Relaxed structures from a DFT study of interstitial H in amorphous In-Zn oxide (In:Zn = 2:1)

They can include metastable forms and reference structures, such as a clean host or a free molecule. Learned potentials proposed many of the starting structures, and made any amorphous part.

A periodic cell (HIn48O96Zn24, charge +1), relaxed in HSE06:
169
Lattice="13.0295 0 0 0 13.0295 0 0 0 13.0295" pbc="T T T"
In 9.075 6.31 0.003
O 0.409 11.813 0.088
O 0.19 2.304 0.214
O 10.967 5.335 0.298
O 9.296 2.596 0.544
O 7.053 6.28 0.588
O 0.378 6.745 0.584
In 2.189 2.241 0.729
Zn 1.69 5.275 0.757
O 10.16 7.983 0.793
O 3.191 6.599 0.917
O 4.292 1.94 1.018
O 8.104 9.736 0.998
In 12.331 10.344 0.987
O 5.314 10.148 1.148
Zn 2.084 11.876 1.082
In 12.446 0.574 1.215
In 6.506 8.277 1.244
Zn 4.758 0.028 1.339
In 7.915 1.188 1.305
In 1.749 8.248 1.432
In 7.025 4.444 1.598
In 10.755 3.785 1.672
O 6.714 12.506 1.706
In 11.698 6.839 1.77
O 1.526 0.59 1.913
O 2.288 3.946 1.982
O 11.474 11.888 2.006
O 8.967 4.951 2.258
O 12.758 8.816 2.268
O 2.26 10.244 2.251
O 11.405 1.996 2.462
O 6.746 2.441 2.518
Zn 9.276 8.986 2.472
Zn 4.719 2.853 2.661
In 3.909 6.352 2.82
O 5.367 4.767 2.858
O 11.92 5.028 2.917
O 7.822 7.801 3.017
O 5.082 8.072 3.045
In 4.369 10.283 2.978
O 4.139 12.395 3.018
O 8.876 0.443 3.149
O 2.091 7.323 3.346
O 10.535 7.651 3.423
In 7.533 11.743 3.515
Zn 2.622 0.44 3.575
Zn 10.449 11.946 3.555
Zn 2.268 3.8 3.894
In 9.012 6.214 3.936
O 9.212 10.498 3.931
O 3.393 2.23 3.973
Zn 1.679 10.703 4.105
In 10.509 1.739 4.293
O 6.153 10.392 4.278
In 12.155 8.576 4.358
In 7.306 1.813 4.454
In 6.54 8.294 4.592
O 8.917 2.989 4.686
O 3.554 5.407 4.688
O 1.485 12.505 4.822
O 3.536 10.391 4.936
In 12.139 4.762 4.953
O 11.24 12.971 5
In 5.536 4.937 5.09
O 7.152 6.215 5.101
In 1.761 6.486 5.22
O 6.939 12.944 5.184
O 12.728 6.779 5.295
O 0.648 9.593 5.268
O 5.862 2.942 5.446
O 1.228 4.368 5.436
O 10.192 5.602 5.598
Zn 5.173 11.697 5.564
Zn 0 0.372 5.667
Zn 4.213 1.88 5.668
O 11.449 2.992 5.725
Zn 9.251 9.76 5.919
O 11.047 9.076 6.095
O 4.098 0.096 6.288
O 7.731 8.55 6.293
In 3.144 9.169 6.481
In 9.558 3.717 6.561
Zn 2.398 12.332 6.596
O 1.072 1.597 6.755
O 4.959 8.287 6.919
Zn 10.627 12.497 6.927
In 11.23 7.046 7.013
O 2.319 7.34 7.034
O 9.359 0.974 7.098
O 5.411 5.439 7.201
In 12.892 10.097 7.208
In 1.987 3.484 7.288
O 7.76 4.319 7.284
In 7.483 6.379 7.316
O 9.133 11.211 7.255
O 12.537 12.183 7.332
In 7.579 12.794 7.272
Zn 6.457 9.469 7.442
O 3.908 2.713 7.472
O 2.001 10.553 7.455
O 5.885 11.34 7.456
O 12.61 5.459 7.735
In 5.982 3.387 7.772
O 6.371 1.335 7.97
O 9.417 6.803 8.008
O 12.588 8.252 8.148
Zn 4.375 0.791 8.184
In 4.107 6.681 8.21
O 10.2 3.6 8.52
Zn 0.953 6.672 8.495
In 0.655 0.75 8.625
O 2.614 5.203 8.668
O 2.582 12.949 8.739
Zn 10.065 1.506 8.781
In 12.23 3.772 8.806
O 1.192 3.012 9.218
O 11.939 1.658 9.288
O 7.077 9.626 9.266
Zn 2.082 10.936 9.347
In 9.042 10.813 9.419
O 6.876 6.554 9.544
O 7.636 12.443 9.47
In 5.695 11.393 9.648
O 0.247 10.47 9.778
O 6.169 3.262 9.874
O 10.61 12.224 9.903
In 9.244 7.073 9.997
O 4.105 7.763 9.982
O 10.076 9.126 9.963
O 5.011 0.362 10.136
In 6.918 1.339 10.155
In 12.199 8.669 10.229
O 8.989 1.899 10.408
O 0.822 7.239 10.402
O 3.623 10.96 10.42
Zn 9.752 3.747 10.459
In 2.622 4.074 10.488
In 6.282 8.312 10.666
O 0.867 0.333 10.773
O 11.737 3.91 10.885
O 11.146 6.953 10.934
Zn 2.444 8.042 10.945
In 3.077 0.149 10.991
In 6.649 4.893 10.996
In 12.378 11.815 11.145
O 8.744 5.181 11.208
In 12.579 1.997 11.337
In 9.494 0.122 11.463
O 4.46 4.851 11.465
O 5.995 10.514 11.526
O 3.1 2.269 11.647
O 8.239 7.88 11.663
In 12.563 5.735 11.779
O 8.863 11.154 11.758
O 1.349 4.713 11.956
O 11.677 9.919 12.111
O 11.366 0.471 12.294
In 9.637 9.327 12.255
O 7.583 0.445 12.378
Zn 4.837 2.962 12.404
Zn 4.339 6.46 12.434
In 4.114 10.165 12.416
O 5.297 8.075 12.474
O 2.369 9.047 12.58
O 6.64 3.568 12.749
H 8.768 3.021 12.884
O 3.587 12.275 12.905
In 7.152 11.327 13.015

A periodic cell (HIn48O96Zn24, charge +1), relaxed in r2SCAN:
169
Lattice="13.0295 0 0 0 13.0295 0 0 0 13.0295" pbc="T T T"
In 9.035 6.316 0.143
In 7.07 11.197 0.15
O 0.43 11.767 0.099
O 0.177 2.286 0.263
O 11.002 5.367 0.318
O 9.419 2.677 0.426
O 6.91 6.187 0.536
O 0.414 6.756 0.598
In 2.18 2.251 0.767
Zn 1.713 5.286 0.778
O 10.2 8.007 0.808
O 3.225 6.6 0.916
O 4.288 1.964 1.037
O 8.07 9.596 1.036
In 12.332 10.289 1.001
O 5.339 10.178 1.149
Zn 2.122 11.872 1.05
In 12.456 0.524 1.23
Zn 4.843 0.092 1.325
In 6.462 8.184 1.287
In 8.239 1.221 1.352
In 1.793 8.253 1.441
In 7.058 4.334 1.54
In 10.806 3.73 1.639
O 6.865 12.597 1.674
In 11.727 6.832 1.804
O 1.562 0.552 1.919
O 2.316 3.977 2.015
O 11.525 11.833 2.069
O 8.974 5.029 2.167
O 12.808 8.794 2.317
O 2.29 10.264 2.254
O 11.472 1.945 2.499
O 6.828 2.384 2.482
Zn 9.284 8.95 2.498
Zn 4.757 2.832 2.689
In 3.92 6.289 2.825
O 5.417 4.722 2.865
O 11.936 4.994 2.913
O 7.806 7.766 3.034
O 5.057 8.069 3.037
In 4.389 10.308 2.986
O 4.253 12.441 3.013
O 8.989 0.402 3.208
O 2.115 7.308 3.36
O 10.55 7.65 3.458
In 7.579 11.748 3.526
Zn 2.67 0.4 3.564
Zn 10.531 11.873 3.636
Zn 2.275 3.777 3.919
In 9.013 6.197 3.937
O 9.241 10.46 3.934
O 3.393 2.206 3.958
Zn 1.664 10.726 4.088
In 10.531 1.697 4.308
O 6.18 10.398 4.276
In 12.201 8.575 4.391
In 7.308 1.838 4.471
O 8.941 3.027 4.604
In 6.5 8.282 4.637
O 3.573 5.371 4.712
O 1.489 12.515 4.817
O 3.547 10.477 4.922
In 12.155 4.729 4.952
In 5.577 4.93 5.097
O 7.173 6.224 5.118
O 11.271 12.932 5.063
In 1.777 6.459 5.235
O 6.954 12.951 5.176
O 12.74 6.758 5.319
O 0.767 9.537 5.312
O 5.814 2.913 5.438
O 1.231 4.347 5.442
O 10.212 5.604 5.596
Zn 5.182 11.719 5.558
Zn 0.016 0.408 5.672
Zn 4.136 1.897 5.688
O 11.48 2.944 5.717
Zn 9.288 9.733 5.882
O 11.105 9.114 6.123
O 4.097 0.102 6.3
O 7.769 8.562 6.303
In 3.071 9.168 6.382
In 9.572 3.721 6.514
Zn 2.387 12.35 6.614
O 4.967 8.305 6.736
O 1.111 1.582 6.768
In 11.263 7.009 7.046
Zn 10.676 12.563 7.022
O 9.372 1.006 7.114
O 2.318 7.339 7.056
O 7.716 4.296 7.154
O 5.423 5.47 7.211
O 9.173 11.222 7.192
In 1.91 3.505 7.345
In 7.532 6.371 7.327
In 12.914 10.099 7.265
In 7.614 12.794 7.253
Zn 6.43 9.463 7.398
O 5.929 11.352 7.446
O 12.57 12.202 7.373
O 3.869 2.715 7.499
O 2.028 10.568 7.466
In 5.947 3.4 7.755
O 12.659 5.418 7.772
O 6.388 1.329 7.938
O 9.44 6.851 8.036
Zn 4.353 0.79 8.183
In 4.103 6.71 8.169
O 12.613 8.223 8.177
O 10.137 3.726 8.471
Zn 0.971 6.649 8.543
In 0.609 0.756 8.644
O 2.616 5.209 8.681
Zn 9.97 1.791 8.758
O 2.567 12.954 8.754
In 12.092 3.844 8.978
O 7.091 9.602 9.222
O 11.861 1.641 9.316
O 1.105 3.034 9.293
In 9.068 10.693 9.26
Zn 2.114 10.917 9.356
O 7.727 12.412 9.525
O 6.967 6.514 9.576
In 5.732 11.384 9.641
O 6.139 3.277 9.845
O 0.279 10.432 9.761
O 4.172 7.816 9.927
O 10.627 12.008 9.909
O 5.019 0.35 10.088
In 6.912 1.355 10.062
In 9.264 6.911 10.071
O 10.037 9.076 10.067
In 12.223 8.627 10.261
O 8.994 1.904 10.447
O 0.898 7.223 10.441
O 3.661 10.947 10.413
In 2.612 4.078 10.497
In 6.329 8.29 10.673
O 0.872 0.297 10.787
O 11.233 6.835 10.798
Zn 2.524 8.032 10.943
In 3.088 0.144 10.982
In 6.682 4.861 11.023
O 11.643 3.815 11.076
In 12.403 11.758 11.165
In 9.514 0.082 11.316
In 12.614 1.948 11.359
O 8.759 5.13 11.378
Zn 9.697 3.429 11.548
O 4.459 4.845 11.475
O 6.065 10.504 11.52
O 3.081 2.251 11.644
O 8.242 7.858 11.72
In 12.572 5.69 11.84
O 1.348 4.65 12.011
O 11.687 9.862 12.115
O 8.903 11.377 12.211
O 11.369 0.415 12.273
O 7.349 0.882 12.329
In 9.595 9.384 12.275
H 7.138 1.863 12.425
Zn 4.774 2.952 12.386
In 4.135 10.159 12.394
Zn 4.411 6.432 12.466
O 5.272 8.103 12.474
O 2.374 9.058 12.569
O 6.599 3.433 12.693
O 3.649 12.285 12.906

A periodic cell (HIn48O96Zn24, charge +1), relaxed in HSE06:
169
Lattice="13.0295 0 0 0 13.0295 0 0 0 13.0295" pbc="T T T"
In 9.045 6.331 0.111
O 0.432 11.757 0.103
O 0.21 2.249 0.229
In 7.066 11.174 0.161
O 10.981 5.363 0.32
O 9.409 2.673 0.439
O 6.976 6.215 0.581
O 0.404 6.749 0.603
In 2.185 2.228 0.774
Zn 1.708 5.277 0.773
O 10.196 8.007 0.793
O 3.226 6.585 0.924
O 4.284 1.966 1.03
O 8.063 9.575 1.017
In 12.327 10.298 1.002
Zn 2.12 11.857 1.061
In 12.462 0.531 1.222
O 5.331 10.162 1.15
Zn 4.833 0.084 1.308
In 8.205 1.232 1.338
In 6.468 8.18 1.28
In 1.787 8.24 1.449
In 7.063 4.359 1.556
In 10.765 3.745 1.659
O 6.867 12.588 1.661
In 11.717 6.832 1.786
O 1.559 0.546 1.92
O 2.288 3.95 2.006
O 11.544 11.848 2.062
O 8.971 4.998 2.215
O 12.804 8.798 2.3
O 2.305 10.242 2.263
O 11.475 1.963 2.481
O 6.829 2.396 2.489
Zn 9.291 8.953 2.483
Zn 4.76 2.84 2.68
In 3.936 6.307 2.825
O 5.418 4.733 2.864
O 11.919 5.005 2.907
O 7.833 7.765 3.035
O 5.089 8.062 3.043
In 4.393 10.304 2.986
O 4.237 12.421 2.99
O 8.982 0.416 3.179
O 2.126 7.298 3.358
O 10.56 7.642 3.436
In 7.575 11.772 3.523
Zn 2.674 0.402 3.564
Zn 10.511 11.911 3.603
Zn 2.287 3.777 3.917
In 9.022 6.204 3.937
O 9.23 10.483 3.911
O 3.407 2.206 3.963
Zn 1.691 10.701 4.109
In 10.554 1.717 4.291
O 6.188 10.407 4.259
In 12.196 8.548 4.379
In 7.317 1.843 4.466
O 8.953 2.991 4.635
In 6.551 8.3 4.599
O 3.586 5.383 4.699
O 1.514 12.5 4.824
In 12.164 4.75 4.936
O 3.569 10.412 4.936
O 11.266 12.955 5.046
In 5.576 4.939 5.106
O 7.164 6.236 5.118
In 1.791 6.459 5.232
O 6.973 12.964 5.175
O 12.757 6.752 5.318
O 0.713 9.553 5.292
O 5.837 2.929 5.432
O 1.246 4.353 5.454
O 10.215 5.62 5.588
Zn 5.196 11.701 5.572
Zn 0.027 0.369 5.666
Zn 4.178 1.886 5.682
O 11.484 2.979 5.685
Zn 9.281 9.739 5.869
O 11.08 9.074 6.094
O 4.114 0.091 6.297
O 7.744 8.576 6.29
In 3.108 9.167 6.447
In 9.586 3.745 6.506
Zn 2.395 12.359 6.626
O 1.103 1.567 6.776
O 4.942 8.303 6.89
In 11.244 7.021 7.048
O 2.318 7.334 7.045
Zn 10.668 12.553 6.999
O 9.369 0.975 7.144
O 7.727 4.3 7.145
O 5.424 5.46 7.222
In 12.911 10.09 7.223
O 9.166 11.208 7.199
In 1.932 3.479 7.338
In 7.518 6.359 7.329
In 7.615 12.794 7.263
Zn 6.438 9.459 7.428
O 12.562 12.175 7.363
O 3.888 2.712 7.486
O 2.014 10.56 7.46
O 5.948 11.355 7.461
In 5.972 3.392 7.755
O 12.606 5.452 7.807
O 6.402 1.329 7.95
O 9.417 6.854 8.036
Zn 4.365 0.789 8.181
In 4.095 6.687 8.202
O 12.579 8.259 8.167
O 10.156 3.702 8.447
Zn 0.952 6.661 8.528
In 0.605 0.753 8.642
O 2.613 5.19 8.674
O 2.561 12.956 8.748
Zn 9.974 1.785 8.768
In 12.093 3.842 8.977
O 11.874 1.638 9.321
O 1.1 3.044 9.266
O 7.086 9.607 9.255
In 9.07 10.697 9.255
Zn 2.104 10.935 9.351
O 7.726 12.403 9.537
O 6.959 6.511 9.584
In 5.738 11.383 9.658
O 6.184 3.268 9.838
O 0.294 10.423 9.815
O 10.632 11.984 9.931
O 4.154 7.754 9.98
O 5.018 0.342 10.081
In 6.917 1.34 10.078
In 9.266 6.92 10.064
O 10.032 9.088 10.064
In 12.209 8.64 10.253
O 0.869 7.246 10.416
O 3.666 10.94 10.406
O 9.005 1.87 10.468
In 2.591 4.078 10.492
In 6.328 8.277 10.677
O 0.877 0.291 10.773
O 11.219 6.859 10.824
Zn 2.483 8.048 10.945
In 3.092 0.148 10.977
In 6.683 4.856 11.007
O 11.65 3.81 11.07
In 12.417 11.751 11.178
In 9.538 0.06 11.317
In 12.609 1.935 11.348
O 4.449 4.847 11.449
O 8.755 5.133 11.365
O 6.056 10.514 11.536
O 3.073 2.255 11.633
Zn 9.691 3.424 11.559
O 8.254 7.865 11.697
In 12.55 5.694 11.838
O 1.337 4.692 11.985
O 11.668 9.874 12.131
O 8.898 11.394 12.246
O 11.382 0.41 12.268
O 7.281 0.954 12.337
In 9.592 9.392 12.264
H 7.09 1.932 12.437
Zn 4.757 2.984 12.392
Zn 4.368 6.448 12.431
In 4.137 10.16 12.391
O 5.3 8.086 12.476
O 2.403 9.042 12.594
O 6.578 3.499 12.713
O 3.635 12.278 12.893

A periodic cell (HIn48O96Zn24, charge +1), relaxed in r2SCAN:
169
Lattice="13.0295 0 0 0 13.0295 0 0 0 13.0295" pbc="T T T"
In 9.231 6.303 0.055
H 6.6 6.507 0.063
O 0.448 11.778 0.098
O 0.148 2.284 0.241
O 11.084 5.332 0.358
O 9.282 2.823 0.485
O 0.442 6.775 0.578
In 2.163 2.271 0.728
Zn 1.749 5.309 0.752
O 7.213 6.303 0.816
O 3.256 6.631 0.819
O 10.254 8.023 0.845
O 4.283 1.971 0.999
In 12.381 10.279 1
O 8.15 9.804 1.055
O 5.288 10.143 1.103
Zn 2.119 11.912 1.107
In 12.45 0.516 1.228
In 8.125 1.202 1.208
Zn 4.838 0.107 1.333
In 1.823 8.252 1.441
In 6.544 8.401 1.373
In 7.222 4.261 1.571
In 10.814 3.721 1.691
O 6.766 12.548 1.665
In 11.798 6.815 1.845
O 1.536 0.6 1.915
O 2.37 3.995 1.976
O 11.509 11.809 2.04
O 9.066 5.037 2.243
O 12.843 8.789 2.327
O 2.277 10.264 2.252
O 6.796 2.344 2.444
O 11.472 1.927 2.499
Zn 9.377 9.015 2.491
Zn 4.761 2.877 2.631
In 4 6.281 2.723
O 5.507 4.733 2.823
O 12.026 4.971 2.922
O 5.102 8.073 3.046
In 4.376 10.309 2.972
O 4.156 12.422 2.969
O 8.953 0.412 3.118
O 7.883 7.885 3.054
O 2.182 7.277 3.304
O 10.598 7.659 3.462
In 7.586 11.739 3.464
Zn 2.638 0.449 3.563
Zn 10.521 11.89 3.612
O 3.422 2.225 3.934
Zn 2.314 3.805 3.887
In 9.037 6.255 3.947
O 9.251 10.476 3.959
Zn 1.693 10.719 4.11
O 6.175 10.407 4.24
In 10.512 1.686 4.3
In 7.318 1.787 4.415
In 12.226 8.587 4.405
O 8.929 3.006 4.594
O 3.617 5.375 4.633
In 6.553 8.322 4.615
O 1.466 12.516 4.78
O 3.571 10.421 4.932
In 12.194 4.73 4.971
In 5.602 4.918 5.08
O 7.166 6.262 5.091
O 11.231 12.924 5.069
In 1.841 6.474 5.198
O 6.968 12.917 5.164
O 12.794 6.761 5.301
O 0.77 9.552 5.329
O 5.851 2.898 5.411
O 1.275 4.349 5.432
O 10.237 5.609 5.577
Zn 5.191 11.704 5.562
Zn 13.009 0.375 5.656
Zn 4.182 1.884 5.657
O 11.483 2.942 5.704
Zn 9.289 9.774 5.916
O 11.097 9.11 6.124
O 4.104 0.096 6.283
O 7.751 8.577 6.316
In 9.569 3.727 6.493
In 3.087 9.197 6.466
Zn 2.354 12.447 6.589
O 1.152 1.507 6.739
In 11.253 7.021 7.012
O 2.331 7.337 7.045
O 4.912 8.334 7.032
O 9.361 1.014 7.12
O 7.703 4.312 7.104
Zn 10.655 12.56 7.08
O 5.403 5.461 7.211
In 1.937 3.47 7.298
In 7.491 6.382 7.313
In 12.911 10.11 7.272
O 9.165 11.216 7.25
In 7.606 12.793 7.267
Zn 6.451 9.471 7.442
O 2.014 10.652 7.443
O 12.56 12.21 7.374
O 3.888 2.705 7.473
O 5.912 11.344 7.452
In 5.974 3.362 7.735
O 12.605 5.416 7.748
O 6.362 1.302 7.974
O 9.425 6.812 7.995
O 12.63 8.209 8.148
Zn 4.387 0.779 8.186
In 4.098 6.688 8.258
O 10.101 3.733 8.459
Zn 0.965 6.623 8.474
In 0.591 0.773 8.641
O 2.575 5.204 8.641
Zn 9.917 1.805 8.773
O 2.59 13.018 8.794
In 12.064 3.833 8.952
O 1.089 3.022 9.224
O 11.834 1.658 9.301
O 7.109 9.602 9.26
Zn 2.112 10.98 9.329
In 9.07 10.703 9.367
O 6.94 6.538 9.548
O 7.699 12.424 9.488
In 5.734 11.373 9.645
O 6.169 3.223 9.829
O 0.308 10.405 9.752
O 10.692 12.055 9.862
In 9.284 6.888 10.018
O 10.096 9.016 9.963
O 5.04 0.326 10.168
In 6.923 1.317 10.195
O 4.106 7.644 10.173
In 12.207 8.603 10.222
In 2.579 4.051 10.447
O 0.828 7.177 10.405
O 3.657 10.936 10.38
O 8.991 1.896 10.483
In 6.395 8.308 10.727
O 0.833 0.309 10.776
In 6.649 4.859 10.911
Zn 2.361 8.1 10.942
In 3.07 0.2 10.975
O 11.166 6.877 10.977
O 11.615 3.827 11.059
In 12.42 11.745 11.149
In 9.511 0.012 11.315
O 4.398 4.833 11.328
O 8.739 5.129 11.343
In 12.536 1.934 11.357
O 5.999 10.405 11.535
O 3.061 2.268 11.638
Zn 9.647 3.416 11.567
O 8.322 7.806 11.712
O 8.848 11.064 11.695
In 12.591 5.676 11.829
O 1.357 4.644 11.995
Zn 4.158 6.54 12.14
O 11.751 9.851 12.1
In 9.699 9.289 12.241
O 7.617 0.405 12.324
O 11.328 0.388 12.306
Zn 4.759 3.038 12.394
In 4.072 10.284 12.392
O 5.611 7.713 12.554
O 2.402 9.082 12.571
O 6.506 3.713 12.72
O 3.603 12.335 12.897
In 7.175 11.338 12.989

A periodic cell (HIn48O96Zn24, charge +1), relaxed in HSE06:
169
Lattice="13.0295 0 0 0 13.0295 0 0 0 13.0295" pbc="T T T"
H 6.765 6.474 0.078
O 0.444 11.779 0.108
O 0.184 2.247 0.221
O 11.054 5.326 0.379
O 9.235 2.853 0.498
O 0.43 6.768 0.579
In 2.176 2.245 0.739
Zn 1.744 5.3 0.739
O 7.407 6.284 0.808
O 3.254 6.623 0.81
O 10.271 8.049 0.82
O 4.29 1.971 0.989
O 8.131 9.78 1.019
In 12.38 10.287 1.002
O 5.251 10.076 1.091
Zn 2.11 11.907 1.134
In 12.45 0.524 1.229
In 8.126 1.192 1.225
Zn 4.831 0.101 1.339
In 6.555 8.373 1.347
In 1.815 8.242 1.45
In 7.272 4.257 1.557
In 10.758 3.739 1.733
O 6.748 12.516 1.662
In 11.789 6.817 1.832
O 1.528 0.6 1.932
O 2.358 3.975 1.96
O 11.522 11.818 2.036
O 12.836 8.791 2.312
O 2.28 10.243 2.267
O 6.805 2.339 2.448
O 9.054 4.886 2.439
O 11.438 1.934 2.481
Zn 9.376 9.011 2.463
Zn 4.776 2.897 2.609
In 4.011 6.284 2.703
O 5.527 4.75 2.793
O 12.038 4.982 2.906
O 7.9 7.874 3.035
O 5.135 8.049 3.034
In 4.373 10.285 2.964
O 4.127 12.385 2.954
O 8.947 0.391 3.094
O 2.198 7.268 3.296
O 10.6 7.646 3.438
In 7.573 11.744 3.462
Zn 2.643 0.449 3.572
Zn 10.49 11.919 3.581
O 3.441 2.226 3.925
Zn 2.33 3.805 3.878
O 9.234 10.482 3.937
In 9.04 6.261 3.959
Zn 1.723 10.695 4.139
O 6.169 10.407 4.218
In 10.542 1.698 4.31
In 7.304 1.781 4.414
In 12.212 8.564 4.394
O 3.629 5.378 4.602
In 6.594 8.339 4.565
O 8.933 2.909 4.691
O 1.496 12.502 4.799
In 12.205 4.754 4.943
O 3.594 10.339 4.948
In 5.605 4.935 5.057
O 7.156 6.283 5.089
O 11.229 12.931 5.056
In 1.861 6.476 5.189
O 6.971 12.916 5.159
O 12.816 6.759 5.298
O 0.699 9.582 5.309
O 5.862 2.925 5.397
O 1.292 4.358 5.439
Zn 4.207 1.888 5.648
O 10.253 5.626 5.576
Zn 5.191 11.689 5.567
Zn 13.019 0.325 5.66
O 11.493 2.986 5.677
Zn 9.275 9.766 5.911
O 11.067 9.062 6.101
O 4.112 0.097 6.273
O 7.701 8.592 6.305
In 9.581 3.765 6.493
In 3.128 9.196 6.543
Zn 2.362 12.462 6.614
O 1.137 1.497 6.751
In 11.247 7.031 7.01
O 2.339 7.334 7.026
O 7.709 4.338 7.099
Zn 10.645 12.531 7.064
O 9.359 0.96 7.166
O 5.387 5.475 7.198
In 12.912 10.101 7.238
In 1.946 3.458 7.288
In 7.454 6.388 7.307
O 4.874 8.366 7.256
O 9.15 11.192 7.26
In 7.603 12.785 7.267
O 2.004 10.642 7.445
O 12.551 12.183 7.376
O 3.896 2.718 7.453
Zn 6.457 9.48 7.482
O 5.912 11.354 7.468
In 5.985 3.38 7.711
O 12.559 5.455 7.802
O 6.37 1.318 7.948
O 9.397 6.826 7.963
O 12.61 8.241 8.146
Zn 4.395 0.79 8.174
In 4.094 6.667 8.32
O 10.122 3.703 8.438
Zn 0.954 6.638 8.466
In 0.588 0.784 8.646
O 2.566 5.21 8.651
O 2.586 0.004 8.789
Zn 9.932 1.789 8.784
In 12.063 3.836 8.962
O 1.089 3.04 9.194
O 11.851 1.667 9.321
O 7.11 9.625 9.299
Zn 2.098 11.004 9.331
In 9.07 10.725 9.376
O 6.892 6.559 9.536
O 7.681 12.43 9.487
In 5.737 11.383 9.666
O 6.214 3.244 9.795
O 0.321 10.403 9.809
O 10.114 9.038 9.928
O 10.685 12.061 9.898
In 9.28 6.935 9.963
In 6.933 1.331 10.132
O 5.051 0.344 10.161
In 12.191 8.627 10.222
O 4.06 7.608 10.256
In 2.556 4.048 10.449
O 0.766 7.188 10.407
O 3.652 10.979 10.387
O 8.981 1.88 10.491
In 6.389 8.311 10.739
O 0.832 0.31 10.764
In 6.642 4.875 10.895
In 3.077 0.214 10.968
Zn 2.301 8.084 10.987
O 11.617 3.833 11.062
O 11.103 6.911 11.058
In 12.425 11.755 11.161
In 9.511 0.014 11.341
O 4.38 4.804 11.296
O 8.739 5.145 11.256
In 12.528 1.93 11.364
O 3.043 2.265 11.636
Zn 9.619 3.422 11.565
O 8.345 7.848 11.643
O 5.969 10.392 11.555
O 8.83 11.064 11.68
In 12.569 5.69 11.83
O 1.335 4.679 11.967
Zn 4.178 6.517 12.136
O 11.736 9.878 12.109
In 9.705 9.316 12.226
O 11.327 0.4 12.314
O 7.655 0.383 12.367
Zn 4.75 3.062 12.393
In 4.037 10.316 12.393
O 5.726 7.57 12.557
O 2.404 9.083 12.599
O 6.487 3.784 12.72
In 9.32 6.361 12.918
O 3.581 12.345 12.897
In 7.173 11.328 12.985
